Relaxed surfaces of VTi3O6 (R-3)

Miller indices refer to the conventional cell with roughly a = 5.1 Å, c = 27.8 Å. A slab's termination, or an adsorbate's site, needn't be the most stable one. Unless it was free, the lattice is the bulk crystal's, which may come from another functional.

A (0001) slab (24 O, 12 Ti and 4 V atoms, net moment 4 μB), relaxed in r2SCAN:
40
Lattice="5.064 0 0 -2.532 4.3856 0 0 0 32.8916" pbc="T T F"
Ti 0 0 7.808
O 3.309 0.003 8.316
O 0.881 1.518 8.316
O 3.407 2.864 8.316
Ti 2.532 1.462 9.349
V 0 2.924 9.554
O 1.711 0.111 10.662
O 4.112 1.427 10.662
O 1.773 2.848 10.662
Ti 0 0 11.594
Ti 2.532 1.462 12.026
O 3.506 0.045 12.948
O 0.818 1.327 12.948
O 3.272 3.013 12.948
V 0 2.924 13.957
Ti 0 0 14.313
O -0.793 1.539 15.298
O 1.595 2.929 15.298
O -0.802 4.303 15.298
Ti 2.532 1.462 16.265
Ti 0 2.924 16.627
O 3.334 0.083 17.593
O 0.937 1.456 17.593
O 3.325 2.846 17.593
Ti 0 0 18.578
V 2.532 1.462 18.934
O -0.74 1.372 19.944
O 1.714 3.058 19.944
O -0.974 4.341 19.944
Ti 0 2.924 20.865
Ti 0 0 21.298
O 0.759 1.538 22.229
O -1.58 2.959 22.229
O 0.821 4.275 22.229
V 2.532 1.462 23.338
Ti 0 2.924 23.543
O -0.875 1.522 24.576
O 1.651 2.867 24.576
O -0.777 4.382 24.576
Ti 0 0 25.084

A (10-14) slab (36 O, 18 Ti and 6 V atoms, net moment 6 μB), relaxed in r2SCAN:
60
Lattice="5.064 0 0 0 10.9653 0 0 0 24.4694" pbc="T T F"
O 4.25 2.374 7.365
O 3.39 5.097 7.413
O 4.276 7.87 7.421
O 3.353 10.595 7.431
Ti 2.714 1.409 7.918
Ti 4.877 4.101 7.906
V 2.617 6.88 7.896
Ti 4.885 9.622 7.947
O 0.973 0.205 8.395
O 1.602 2.988 8.413
O 0.941 5.696 8.412
O 1.533 8.526 8.486
Ti 2.527 4.578 9.149
V 0.012 1.846 9.199
Ti 0 7.287 9.159
Ti 2.469 10.03 9.216
O 3.283 0.934 9.729
O 4.27 3.705 9.719
O 3.321 6.405 9.722
O 4.228 9.178 9.7
O 1.727 4.587 11.037
O 0.786 7.296 11.043
O 0.826 1.831 11.105
O 1.765 10.067 11.055
Ti 2.524 0.971 11.536
Ti 2.494 6.426 11.543
Ti 0.028 3.693 11.55
V 5.062 9.151 11.559
O 3.513 2.505 12.198
O 4.142 5.296 12.23
O 3.454 8.008 12.239
O 4.083 10.799 12.272
Ti 0.009 1.368 12.933
V 2.534 4.153 12.911
Ti 0.038 6.878 12.927
Ti 2.504 9.611 12.919
O 1.706 0.507 13.364
O 0.767 3.237 13.415
O 1.746 6.008 13.426
O 0.805 8.717 13.432
O 4.314 1.405 14.74
O 4.275 6.899 14.748
O 3.368 4.126 14.769
O 3.326 9.599 14.75
V 2.52 0.493 15.271
Ti 0.063 3.274 15.253
Ti 2.532 6.017 15.311
Ti 0.005 8.726 15.32
O 0.999 4.778 15.984
O 1.559 2.133 16.074
O 1.591 7.608 16.057
O 0.93 10.316 16.057
Ti 2.711 3.682 16.523
Ti 4.882 0.93 16.551
V 4.979 6.424 16.573
Ti 2.719 9.203 16.563
O 4.243 2.709 17.038
O 3.32 5.434 17.048
O 4.206 8.207 17.056
O 3.346 10.93 17.105

A (10-17) slab (48 O, 24 Ti and 8 V atoms, net moment 12 μB), relaxed in r2SCAN:
80
Lattice="5.064 0 0 -2.532 13.8116 0 0 0 26.2359" pbc="T T F"
O 3.391 1.732 7.453
V 2.586 3.558 7.509
O 1.547 5.299 7.496
O 2.842 8.54 7.696
Ti 2.577 6.786 8.105
O 1.705 12.886 8.123
Ti 4.874 0.886 8.187
O 0.914 2.592 8.227
Ti 0.113 4.414 8.549
O -0.842 6.154 8.525
O 0.837 10.23 8.896
Ti 0.165 12.093 8.907
O -0.935 13.76 8.969
Ti 2.532 1.672 9.273
O 3.368 3.607 9.325
Ti 2.476 9.423 9.309
O 1.744 7.387 9.644
O -1.56 11.034 9.618
O 4.277 0.973 10.036
V 2.548 12.849 10.016
V -0.045 6.686 10.317
O 0.766 4.767 10.353
O -1.023 8.485 10.474
Ti -0.023 10.129 10.745
O 0.759 12.106 10.763
O 1.739 2.162 11.094
Ti 2.529 4.065 11.075
O 3.44 5.813 11.323
O 1.707 9.422 11.323
Ti 2.524 7.573 11.558
Ti 0.029 1.448 11.811
O -1.708 13.343 11.867
O 4.129 3.148 12.047
O 0.818 6.818 12.2
Ti -0.008 4.897 12.274
O -0.762 10.687 12.485
Ti -0.007 12.622 12.482
O 3.51 0.471 12.751
V 2.539 2.252 13.044
O 1.724 4.162 12.974
V 2.525 9.94 13.192
O 3.34 8.029 13.262
O 1.554 11.72 13.485
O 0.762 1.504 13.751
Ti 2.539 13.381 13.754
O -0.818 5.373 14.036
Ti 0.008 7.294 13.962
O 0.935 9.044 14.189
Ti -0.029 10.743 14.424
O -0.824 12.66 14.369
Ti 2.54 4.618 14.678
O 3.357 2.769 14.913
O 1.624 6.378 14.913
O -1.739 10.029 15.142
Ti 2.535 8.126 15.161
O 4.305 0.086 15.473
Ti 0.023 2.063 15.491
O 1.023 3.706 15.762
V 0.045 5.505 15.919
O -0.766 7.424 15.883
O 0.787 11.218 16.2
V -0.016 13.154 16.22
O 1.56 1.158 16.618
O 3.32 4.805 16.592
Ti 2.588 2.768 16.927
O 1.696 8.584 16.911
Ti 2.532 10.519 16.962
Ti 4.899 0.098 17.329
O 4.227 1.962 17.34
O -1.597 12.243 17.267
O 0.842 6.037 17.711
Ti -0.113 7.778 17.687
O -0.914 9.599 18.009
Ti 0.19 11.305 18.049
Ti 2.487 5.405 18.13
O 0.827 13.117 18.113
O 2.222 3.651 18.54
O 3.517 6.892 18.74
V 2.478 8.633 18.727
O 1.673 10.459 18.783

A (01-18) slab (48 O, 24 Ti and 8 V atoms, net moment 12 μB), relaxed in r2SCAN:
80
Lattice="5.064 0 0 0 14.927 0 0 0 25.5848" pbc="T T F"
O 1.483 2.134 7.517
O 1.506 9.646 7.508
O 4.262 1.027 8.236
O 0.757 4.763 8.235
O 4.253 8.604 8.176
O 0.601 12.287 8.191
Ti 0.167 2.954 8.45
V 5.015 6.689 8.477
Ti 0.149 10.445 8.462
Ti 5.037 14.188 8.597
Ti 2.602 8.997 8.824
Ti 2.586 1.544 8.889
O 3.359 3.475 9.074
Ti 2.426 5.224 9.086
O 1.825 7.217 9.118
O 3.35 10.885 9.136
V 2.379 12.662 9.081
O 1.785 14.654 9.123
O 0.974 2.422 10.039
O 0.975 9.931 10.03
O 4.057 6.104 10.103
O 4.044 13.568 10.067
O 3.323 1.355 10.901
O 1.729 5.14 10.95
O 3.247 8.812 10.858
O 1.737 12.594 10.986
V 2.57 3.256 11.076
Ti 2.531 7.038 11.125
Ti 2.568 10.734 11.107
Ti 2.551 14.488 11.131
Ti 5.04 5.63 11.722
V 5.036 9.364 11.745
Ti 5.062 1.901 11.778
Ti 5.038 13.1 11.789
O 0.782 0.085 11.897
O 4.341 3.821 11.934
O 0.8 7.505 11.923
O 4.256 11.283 11.908
O 1.58 2.727 12.817
O 3.484 6.512 12.768
O 1.587 10.204 12.763
O 3.477 13.962 12.822
O 4.264 1.733 13.662
O 0.723 5.417 13.651
O 4.282 9.153 13.687
O 0.808 12.882 13.676
Ti 0.002 7.337 13.807
Ti 0.026 11.065 13.796
V 0.028 14.801 13.84
Ti 0.024 3.609 13.863
Ti 2.533 2.201 14.46
V 2.494 5.982 14.509
Ti 2.513 9.677 14.454
Ti 2.496 13.431 14.478
O 3.335 4.098 14.635
O 3.327 11.571 14.599
O 1.817 0.426 14.727
O 1.741 7.883 14.683
O 1.007 3.134 15.482
O 4.09 6.816 15.546
O 1.02 10.597 15.518
O 4.089 14.234 15.555
O 1.714 13.281 16.449
O 3.239 2.021 16.467
Ti 2.638 4.014 16.499
O 1.705 5.763 16.511
O 3.279 9.511 16.462
V 2.685 11.503 16.504
Ti 2.478 7.694 16.696
Ti 2.462 0.241 16.76
Ti 0.027 9.977 16.988
V 0.049 2.549 17.108
Ti 4.897 6.285 17.135
Ti 4.915 13.72 17.123
O 0.802 8.211 17.349
O 0.811 0.634 17.409
O 4.307 4.475 17.35
O 4.463 11.879 17.394
O 3.581 7.104 18.068
O 3.558 14.519 18.077

A (11-26) slab (60 O, 30 Ti and 10 V atoms, net moment 10 μB), relaxed in r2SCAN:
100
Lattice="8.7711 0 0 2.9237 10.5684 0 0 0 25.6393" pbc="T T F"
Ti 8.966 3.978 7.744
Ti 10.424 9.313 7.769
O 8.878 2.151 8.093
O 10.222 7.544 8.146
O 2.983 2.11 8.26
O 5.781 2.198 8.313
O 4.555 7.399 8.257
O 7.176 7.445 8.342
V 4.43 0.687 8.403
O 5.771 10.03 8.424
O 4.413 4.718 8.458
Ti 5.875 5.913 8.527
O 3.126 10.071 8.457
Ti 1.564 0.936 8.639
O 7.377 4.589 8.564
O 1.589 4.761 8.568
V 2.997 6.21 8.561
O 8.836 9.84 8.585
Ti 7.241 2.605 9.342
Ti 4.3 3.05 9.404
Ti 8.645 7.868 9.414
Ti 5.697 8.418 9.371
O 4.4 1.115 10.345
O 5.831 6.388 10.377
O 1.394 0.986 10.485
O 7.395 0.983 10.493
O 2.844 6.263 10.546
O 8.902 6.291 10.48
V 2.922 10.001 10.528
Ti 1.482 4.715 10.558
O 7.341 8.794 10.633
O 8.696 3.441 10.723
O 5.895 3.461 10.715
V 7.322 4.991 10.666
Ti 8.754 10.311 10.678
O 10.071 8.733 10.77
O 2.936 3.414 10.861
O 4.441 8.677 10.867
Ti 4.406 6.757 11.617
Ti 2.974 1.505 11.651
Ti 8.776 1.8 11.84
Ti 10.247 7.13 11.825
O 10.2 5.17 12.552
O 2.943 10.419 12.562
Ti 5.839 3.522 12.68
O 4.513 5.101 12.66
O 7.213 5.053 12.711
V 7.292 8.818 12.701
O 5.903 10.368 12.671
O 8.673 10.364 12.664
V 2.941 3.826 12.938
O 3.02 7.591 12.929
O 1.56 2.28 12.975
O 4.33 2.276 12.969
O 5.72 7.543 12.98
Ti 4.394 9.122 12.959
O 7.29 2.225 13.078
O 8.804 7.474 13.087
Ti 7.304 0.275 13.8
Ti 8.757 5.514 13.814
Ti 4.335 0.571 13.988
Ti 5.827 5.887 14.023
O 5.792 3.967 14.772
O 7.297 9.23 14.779
O 8.933 3.911 14.87
O 4.338 9.183 14.924
O 10.308 9.203 14.916
Ti 1.479 2.333 14.961
O 2.892 3.85 15.006
V 2.911 7.653 14.973
O 8.685 1.092 15.146
V 7.311 2.643 15.111
O 7.389 6.381 15.093
Ti 8.751 7.929 15.081
O 5.915 1.09 15.154
O 10.102 6.353 15.16
O 2.909 0.96 15.294
O 4.402 6.256 15.262
Ti 1.588 4.776 16.226
Ti 5.933 9.594 16.236
Ti 4.536 4.226 16.268
Ti 2.992 10.039 16.297
Ti 5.746 1.139 17.001
O 1.397 2.804 17.055
V 7.236 6.434 17.079
Ti 4.358 6.731 17.112
O 8.644 7.883 17.071
O 2.856 8.055 17.075
V 2.879 1.388 17.236
O 4.462 2.614 17.215
O 7.107 2.573 17.182
O 5.82 7.925 17.181
O 3.057 5.199 17.298
O 4.452 10.445 17.326
O 5.678 5.245 17.382
O 7.25 10.534 17.38
O 8.782 5.099 17.493
O 10.127 10.493 17.546
Ti 8.58 3.331 17.87
Ti 10.038 8.666 17.895
